Relaxed structures: R3c BiFeO3(11-20) on R-3m Ba3V2O8(01-12)

1 cell of BiFeO3(11-20) on 1 of Ba3V2O8(01-12), with [1-10-1] along [2-1-10]; the film is strained by +3.0% and −0.6% in the plane and −0.2% along its normal. The learned potential PET-MAD placed the film on the substrate, for up to three pairs of terminations. DFT then relaxed up to 6 Å on each side of the interface, with the rest of the substrate held and the rest of the film rigid, and the same atoms of each slab alone.

The interface (12 Ba, 14 Bi, 14 Fe, 74 O and 8 V atoms), relaxed in r2SCAN+rVV10:
122
Lattice="5.7508 0 0 0 7.8337 0 0 0 51.2" pbc="T T F"
O 5.738 6.183 6.581
Ba 2.868 5.485 7.15
O 5.718 1.034 7.39
V 5.741 7.279 7.873
O 1.462 3.849 8.682
O 4.288 3.852 8.686
O 1.448 7.022 8.819
O 4.303 7.007 8.841
Ba 2.883 1.533 8.912
V 0 3.64 9.558
O 0.001 2.114 10.317
Ba 2.877 5.387 10.667
O 0 4.824 10.806
O 2.874 0.279 11.238
Ba 0.001 7.557 11.395
O 2.877 3.012 11.735
V 2.875 1.482 12.46
O 1.476 5.928 13.154
O 4.274 5.928 13.154
Ba 0 3.612 13.297
O 1.476 1.297 13.439
O 4.274 1.297 13.439
V 2.875 5.742 14.133
O 2.875 4.199 14.855
Ba 0 7.494 15.146
O 2.875 6.955 15.349
O 0 2.38 15.755
Ba 2.875 1.841 15.958
O 0 5.136 16.249
V 0 3.593 16.971
O 1.399 0.205 17.665
O 4.352 0.205 17.665
Ba 2.875 5.723 17.808
O 1.399 3.407 17.95
O 4.352 3.407 17.95
V 0 0.019 18.644
O 0.005 6.3 19.322
Ba 2.874 1.766 19.683
O 0.003 1.201 19.895
O 2.846 4.49 20.24
Ba 0.009 3.96 20.432
O 2.927 7.241 20.745
V 2.881 5.698 21.464
O 4.269 2.357 22.231
O 1.544 2.156 22.324
O 4.33 5.465 22.327
Ba 5.694 7.761 22.329
O 1.435 5.519 22.364
V 2.957 2.03 23.262
O 3.206 0.409 23.861
Ba 0.028 3.996 24.007
O 2.884 3.147 24.561
O 5.454 1.65 25.269
O 5.253 6.328 25.348
Bi 4.107 0.155 25.92
O 0.884 4.076 26.462
Fe 0.499 2.07 26.947
Bi 3.022 3.977 26.862
Fe 0.522 6.011 26.964
O 0.364 0.14 27.327
O 2.242 5.811 27.862
O 2.115 2.368 28.014
O 4.829 2.544 28.1
O 5.061 5.767 28.404
O 3.668 0.14 29.274
Fe 3.328 1.999 29.507
Fe 3.269 6.043 29.471
Bi 0.003 3.929 29.621
Bi 0.074 7.786 29.624
O 3.583 4.067 29.885
O 5.117 1.955 30.702
O 1.925 6.353 30.818
O 4.797 6.279 31.027
O 2.276 1.955 31.16
O 0.744 4.041 31.956
Fe 0.433 2.021 32.31
Bi 2.981 3.773 32.318
Fe 0.435 5.936 32.304
Bi 2.98 7.693 32.297
O 0.744 0.125 32.657
O 2.278 5.87 33.452
O 4.774 2.41 33.587
O 1.9 2.408 33.8
O 5.151 5.872 33.934
O 3.619 0.124 34.73
Fe 3.31 2.019 35.077
Bi 0.105 3.776 35.071
Fe 3.308 5.938 35.084
Bi 0.105 7.69 35.091
O 3.62 4.042 35.431
O 5.153 1.954 36.225
O 1.898 6.327 36.361
O 4.776 6.324 36.573
O 2.276 1.955 36.707
O 0.744 4.041 37.503
Bi 2.98 7.693 37.844
Fe 0.433 2.021 37.857
Bi 2.981 3.773 37.865
Fe 0.435 5.936 37.851
O 0.744 0.125 38.204
O 2.278 5.87 38.999
O 4.774 2.41 39.134
O 1.867 2.457 39.352
O 5.127 5.857 39.463
O 3.503 0.227 40.147
Bi 5.694 0.026 40.457
Bi 5.75 3.838 40.593
Fe 3.125 2.05 40.748
Fe 3.191 5.916 40.664
O 3.584 4.028 40.999
O 4.924 1.885 41.824
O 4.581 6.644 41.934
O 1.896 6.323 42.003
O 2.046 1.677 42.326
O 0.08 4.29 42.93
Fe 0.383 1.631 43.288
Fe 5.705 6.088 43.333
Bi 2.918 7.542 43.41
Bi 3.911 3.692 43.736
O 0.708 7.663 43.929
O 4.167 5.744 44.424
O 5.213 2.322 44.663

The strained slab of R3c BiFeO3(11-20) alone (14 Bi, 14 Fe and 42 O atoms), relaxed in r2SCAN+rVV10:
70
Lattice="5.7508 0 0 0 7.8337 0 0 0 33.6" pbc="T T F"
O 5.152 6.294 7.217
O 4.275 1.871 7.461
O 0.814 3.827 7.901
Bi 3.92 7.687 8.188
Bi 3.036 3.666 8.435
Fe 0.13 2.192 8.534
Fe 0.46 5.606 8.533
O 0.128 0.335 8.989
O 2.119 5.631 9.553
O 1.977 2.388 9.787
O 4.668 2.779 9.886
O 4.989 5.737 10.033
O 3.649 0.141 10.838
Fe 3.194 5.979 11.116
Fe 3.267 2.038 11.222
Bi 0.072 7.789 11.287
Bi 5.732 3.998 11.398
O 3.553 4.1 11.744
O 5.149 1.916 12.381
O 1.946 6.389 12.525
O 4.839 6.314 12.71
O 2.29 1.965 12.885
O 0.758 4.051 13.681
Fe 0.447 2.031 14.035
Bi 2.995 3.783 14.042
Fe 0.449 5.947 14.028
Bi 2.994 7.703 14.022
O 0.758 0.135 14.382
O 2.292 5.881 15.176
O 4.788 2.421 15.312
O 1.914 2.418 15.524
O 5.165 5.882 15.659
O 3.633 0.134 16.454
Fe 3.324 2.03 16.802
Bi 0.119 3.787 16.795
Fe 3.322 5.948 16.809
Bi 0.12 7.7 16.816
O 3.634 4.052 17.155
O 5.167 1.964 17.95
O 1.912 6.337 18.085
O 4.79 6.335 18.298
O 2.29 1.965 18.432
O 0.758 4.051 19.228
Fe 0.447 2.031 19.582
Bi 2.995 3.783 19.589
Fe 0.449 5.947 19.576
Bi 2.994 7.703 19.569
O 0.758 0.135 19.929
O 2.292 5.881 20.724
O 4.788 2.421 20.859
O 1.881 2.467 21.077
O 5.141 5.868 21.188
O 3.517 0.237 21.872
Bi 5.708 0.036 22.182
Bi 0.013 3.848 22.318
Fe 3.205 5.926 22.389
Fe 3.139 2.06 22.473
O 3.598 4.039 22.724
O 4.938 1.895 23.548
O 1.91 6.333 23.728
O 4.595 6.655 23.659
O 2.06 1.688 24.051
O 0.094 4.3 24.655
Fe 0.398 1.642 25.012
Fe 5.72 6.098 25.058
Bi 2.932 7.553 25.135
Bi 3.925 3.702 25.461
O 0.722 7.673 25.654
O 4.181 5.754 26.148
O 5.227 2.332 26.388

The interface (12 Ba, 14 Bi, 14 Fe, 74 O and 8 V atoms), relaxed in r2SCAN+rVV10:
122
Lattice="5.7508 0 0 0 7.8337 0 0 0 51.2" pbc="T T F"
O 5.738 6.183 6.537
Ba 2.868 5.485 7.106
O 5.718 1.034 7.346
V 5.741 7.279 7.828
O 1.462 3.849 8.637
O 4.288 3.852 8.642
O 1.448 7.022 8.775
O 4.303 7.007 8.797
Ba 2.883 1.533 8.867
V 0 3.64 9.514
O 0.001 2.114 10.273
Ba 2.877 5.387 10.622
O 0 4.824 10.761
O 2.874 0.279 11.193
Ba 0.001 7.557 11.351
O 2.877 3.012 11.691
V 2.875 1.482 12.416
O 1.476 5.928 13.11
O 4.274 5.928 13.11
Ba 0 3.612 13.253
O 1.476 1.297 13.395
O 4.274 1.297 13.395
V 2.875 5.742 14.089
O 2.875 4.199 14.811
Ba 0 7.494 15.102
O 2.875 6.955 15.305
O 0 2.38 15.711
Ba 2.875 1.841 15.914
O 0 5.136 16.205
V 0 3.593 16.927
O 1.399 0.205 17.621
O 4.352 0.205 17.621
Ba 2.875 5.723 17.763
O 1.399 3.407 17.906
O 4.352 3.407 17.906
V 0 0.019 18.6
O 5.746 6.298 19.271
Ba 2.878 1.768 19.629
O 0 1.198 19.855
O 2.916 4.494 20.201
Ba 5.744 3.965 20.387
O 2.826 7.242 20.695
V 2.874 5.704 21.424
O 1.499 2.377 22.195
O 4.237 2.215 22.252
O 1.419 5.465 22.278
O 4.314 5.53 22.335
Ba 0.059 7.767 22.298
V 2.835 2.051 23.196
O 2.652 0.386 23.725
Ba 5.744 3.968 23.954
O 2.908 3.1 24.542
O 0.374 1.494 25.181
O 0.692 6.301 25.278
Bi 1.855 0.127 25.765
O 0.109 3.956 26.529
Fe 5.545 2.017 26.928
Bi 2.359 3.949 26.986
Fe 5.626 5.922 26.995
O 5.631 0.033 27.388
O 1.423 2.277 28.029
O 4.106 2.411 28.077
O 4.12 5.467 28.068
O 1.354 5.581 28.213
O 3.13 0.028 29.308
Fe 2.697 1.932 29.465
Fe 2.726 5.994 29.487
Bi 5.302 0.092 29.635
Bi 5.117 4 29.58
O 2.957 3.938 29.928
O 4.598 6.012 30.668
O 1.411 1.616 30.856
O 4.367 1.814 30.855
O 1.727 6.038 31.156
O 0.195 3.953 31.952
Bi 2.431 0.3 32.292
Fe 5.637 2.057 32.299
Bi 2.432 4.22 32.313
Fe 5.635 5.972 32.306
O 0.196 0.035 32.653
O 1.729 2.123 33.447
O 4.225 5.583 33.583
O 1.352 5.586 33.795
O 4.603 2.121 33.929
O 3.07 0.036 34.725
Bi 5.308 0.303 35.087
Fe 2.76 2.055 35.079
Bi 5.307 4.217 35.066
Fe 2.762 5.974 35.073
O 3.071 3.951 35.426
O 4.604 6.04 36.221
O 1.349 1.666 36.356
O 4.227 1.669 36.569
O 1.727 6.038 36.703
O 0.195 3.953 37.499
Bi 2.431 0.3 37.84
Fe 5.637 2.057 37.846
Bi 2.432 4.22 37.86
Fe 5.635 5.972 37.853
O 0.196 0.035 38.2
O 1.729 2.123 38.994
O 4.225 5.583 39.13
O 1.355 5.58 39.316
O 4.574 2.085 39.455
O 3.084 7.809 40.198
Bi 5.25 0.156 40.514
Bi 5.267 4.157 40.542
Fe 2.802 2.048 40.601
Fe 2.726 5.925 40.645
O 3.066 3.94 40.923
O 1.452 1.459 41.815
O 4.555 6.024 41.803
O 4.176 1.569 42.101
O 1.71 6.206 42.217
O 0.188 3.812 42.764
Fe 0.003 1.961 43.077
Fe 0.017 6.141 43.2
Bi 2.336 0.349 43.468
O 0.136 0.121 43.664
Bi 2.1 4.168 43.734
O 1.458 2.196 44.389
O 0.802 5.46 44.712

The strained slab of R3c BiFeO3(11-20) alone (14 Bi, 14 Fe and 42 O atoms), relaxed in r2SCAN+rVV10:
70
Lattice="5.7508 0 0 0 7.8337 0 0 0 33.6" pbc="T T F"
O 1.003 1.518 7.119
O 1.578 6.102 7.465
O 0.132 4.009 8.139
Bi 2.197 0.2 8.168
Bi 2.388 4.264 8.413
Fe 0.069 2.184 8.593
Fe 5.741 5.85 8.726
O 0.225 7.751 9.068
O 1.679 2.342 9.683
O 4.136 5.453 9.693
O 1.397 5.365 10.046
O 4.559 2.119 10.063
O 3.07 0.008 10.925
Fe 2.742 2.01 11.21
Bi 5.28 0.28 11.29
Fe 2.808 5.959 11.263
Bi 5.258 4.063 11.353
O 3.094 3.91 11.694
O 4.617 6.02 12.374
O 1.376 1.621 12.535
O 4.251 1.692 12.758
O 1.752 6.028 12.88
O 0.22 3.943 13.676
Bi 2.457 0.29 14.017
Fe 5.662 2.047 14.023
Bi 2.458 4.21 14.037
Fe 5.66 5.962 14.03
O 0.221 0.025 14.377
O 1.754 2.113 15.171
O 4.25 5.573 15.307
O 1.377 5.576 15.519
O 4.628 2.111 15.653
O 3.096 0.026 16.449
Bi 5.333 0.293 16.811
Fe 2.785 2.045 16.803
Bi 5.332 4.207 16.79
Fe 2.787 5.964 16.797
O 3.096 3.942 17.15
O 4.63 6.03 17.945
O 1.375 1.656 18.08
O 4.252 1.659 18.293
O 1.752 6.028 18.427
O 0.22 3.943 19.223
Bi 2.457 0.29 19.564
Fe 5.662 2.047 19.57
Bi 2.458 4.21 19.584
Fe 5.66 5.962 19.577
O 0.221 0.025 19.924
O 1.754 2.113 20.718
O 4.25 5.573 20.854
O 1.38 5.57 21.04
O 4.6 2.075 21.179
O 3.109 7.799 21.922
Bi 5.275 0.146 22.238
Fe 2.827 2.038 22.325
Bi 5.292 4.147 22.266
Fe 2.752 5.915 22.369
O 3.091 3.93 22.647
O 1.477 1.449 23.539
O 4.58 6.014 23.527
O 4.201 1.559 23.825
O 1.736 6.196 23.941
O 0.214 3.803 24.488
Fe 0.028 1.951 24.801
Fe 0.042 6.131 24.924
Bi 2.362 0.339 25.192
O 0.161 0.111 25.388
Bi 2.126 4.158 25.458
O 1.483 2.186 26.113
O 0.827 5.451 26.436

The interface (12 Ba, 14 Bi, 14 Fe, 74 O and 8 V atoms), relaxed in r2SCAN+rVV10:
122
Lattice="5.7508 0 0 0 7.8337 0 0 0 51.2" pbc="T T F"
O 5.738 6.183 6.634
Ba 2.868 5.485 7.202
O 5.718 1.034 7.442
V 5.741 7.279 7.925
O 1.462 3.849 8.734
O 4.288 3.852 8.738
O 1.448 7.022 8.872
O 4.303 7.007 8.894
Ba 2.883 1.533 8.964
V 0 3.64 9.611
O 0.001 2.114 10.37
Ba 2.877 5.387 10.719
O 0 4.824 10.858
O 2.874 0.279 11.29
Ba 0.001 7.557 11.448
O 2.877 3.012 11.787
V 2.875 1.482 12.513
O 1.476 5.928 13.207
O 4.274 5.928 13.207
Ba 0 3.612 13.349
O 1.476 1.297 13.492
O 4.274 1.297 13.492
V 2.875 5.742 14.185
O 2.875 4.199 14.908
Ba 0 7.494 15.198
O 2.875 6.955 15.402
O 0 2.38 15.808
Ba 2.875 1.841 16.011
O 0 5.136 16.302
V 0 3.593 17.024
O 1.399 0.205 17.718
O 4.352 0.205 17.718
Ba 2.875 5.723 17.86
O 1.399 3.407 18.003
O 4.352 3.407 18.003
V 0 0.019 18.696
O 5.745 6.292 19.347
Ba 2.878 1.771 19.713
O 0.002 1.186 19.962
O 2.885 4.513 20.305
Ba 0.002 3.975 20.485
O 2.835 7.257 20.808
V 2.874 5.719 21.532
O 4.275 2.334 22.284
O 1.487 2.371 22.309
O 1.42 5.493 22.404
O 4.338 5.531 22.404
Ba 0.042 7.802 22.444
V 2.889 2.131 23.246
O 2.888 0.47 23.801
Ba 5.726 4.055 24.091
O 2.958 3.2 24.561
O 1.339 6.218 25.476
O 0.594 1.268 25.58
O 4.122 6.064 25.768
Bi 2.485 0.164 25.933
Bi 2.738 4.71 26.709
O 0.141 4.137 26.835
Fe 5.693 6.039 26.808
Fe 0.228 2.277 27.082
O 1.994 6.328 27.969
O 4.532 1.712 28.101
O 1.601 1.992 28.305
O 4.933 6.396 28.483
O 3.503 4.193 29.097
Fe 3.086 2.257 29.431
Fe 3.13 6.254 29.524
Bi 5.659 0.514 29.632
Bi 5.659 4.419 29.671
O 3.463 0.282 30.038
O 5.044 2.467 30.719
O 1.805 5.779 30.855
O 4.678 5.757 31.075
O 2.179 2.384 31.207
O 0.647 0.298 32.003
Bi 2.884 4.479 32.344
Bi 2.884 0.566 32.364
Fe 0.336 2.318 32.357
Fe 0.338 6.236 32.351
O 0.648 4.214 32.704
O 2.181 6.302 33.499
O 4.677 1.929 33.634
O 1.804 1.931 33.847
O 5.055 6.301 33.981
O 3.522 4.215 34.777
Bi 0.008 0.562 35.117
Fe 3.214 2.319 35.124
Bi 0.009 4.483 35.138
Fe 3.212 6.235 35.131
O 3.523 0.297 35.478
O 5.057 2.385 36.272
O 1.802 5.845 36.408
O 4.679 5.848 36.62
O 2.179 2.384 36.754
O 0.647 0.298 37.55
Bi 2.884 0.566 37.912
Fe 0.336 2.318 37.904
Bi 2.884 4.479 37.891
Fe 0.338 6.236 37.898
O 0.648 4.214 38.251
O 2.181 6.302 39.046
O 4.677 1.929 39.181
O 1.826 1.893 39.36
O 5.059 6.37 39.537
O 3.491 4.25 40.212
Bi 5.691 0.579 40.627
Fe 3.228 2.398 40.635
Bi 0.035 4.443 40.615
Fe 3.127 6.162 40.784
O 3.479 0.213 41.196
O 4.958 2.423 41.766
O 1.601 5.773 41.882
O 2.115 2.438 42.154
O 4.581 5.575 42.18
O 0.202 0.281 43.141
Fe 0.264 6.248 43.187
Bi 2.546 0.737 43.389
Fe 5.402 2.061 43.567
Bi 2.452 4.046 43.9
O 3.826 2.094 44.452
O 1.115 2.543 44.559
O 1.032 5.508 44.606

The strained slab of R3c BiFeO3(11-20) alone (14 Bi, 14 Fe and 42 O atoms), relaxed in r2SCAN+rVV10:
70
Lattice="5.7508 0 0 0 7.8337 0 0 0 32" pbc="T T F"
O 1.578 6.075 6.319
O 4.147 6.095 6.666
Bi 2.651 7.772 7.063
O 0.498 0.483 7.208
Bi 2.729 4.612 7.524
Fe 0.021 6.279 7.491
O 0.429 4.131 7.811
Fe 0.316 2.227 7.961
O 2.307 6.416 8.743
O 4.594 1.808 8.99
O 1.707 2.025 9.191
O 5.148 6.386 9.314
O 3.565 4.236 9.909
Fe 3.192 2.302 10.311
Bi 0.02 4.444 10.404
Fe 3.309 6.247 10.429
Bi 0.015 0.535 10.476
O 3.567 0.285 10.871
O 5.107 2.473 11.568
O 1.889 5.79 11.666
O 4.752 5.77 11.894
O 2.257 2.384 12.04
O 0.725 0.298 12.835
Bi 2.962 0.566 13.197
Fe 0.414 2.318 13.19
Bi 2.961 4.48 13.176
Fe 0.416 6.236 13.183
O 0.725 4.214 13.537
O 2.259 6.302 14.331
O 4.755 1.929 14.466
O 1.881 1.931 14.679
O 5.132 6.301 14.813
O 3.6 4.215 15.609
Bi 0.086 0.563 15.95
Fe 3.291 2.32 15.956
Bi 0.086 4.483 15.97
Fe 3.289 6.235 15.963
O 3.601 0.297 16.31
O 5.134 2.385 17.105
O 1.879 5.846 17.24
O 4.757 5.848 17.453
O 2.257 2.384 17.587
O 0.725 0.298 18.382
Bi 2.962 0.566 18.744
Fe 0.414 2.318 18.737
Bi 2.961 4.48 18.723
Fe 0.416 6.236 18.73
O 0.725 4.214 19.084
O 2.259 6.302 19.878
O 4.755 1.929 20.014
O 1.904 1.893 20.193
O 5.137 6.37 20.369
O 3.569 4.25 21.044
Bi 0.113 4.443 21.447
Bi 0.017 0.579 21.459
Fe 3.306 2.399 21.467
Fe 3.204 6.162 21.616
O 3.557 0.213 22.029
O 5.035 2.423 22.598
O 1.678 5.773 22.714
O 2.193 2.438 22.987
O 4.658 5.575 23.013
O 0.28 0.282 23.973
Fe 0.342 6.249 24.019
Bi 2.623 0.737 24.221
Fe 5.48 2.061 24.399
Bi 2.529 4.046 24.733
O 3.904 2.094 25.284
O 1.192 2.543 25.392
O 1.11 5.508 25.438
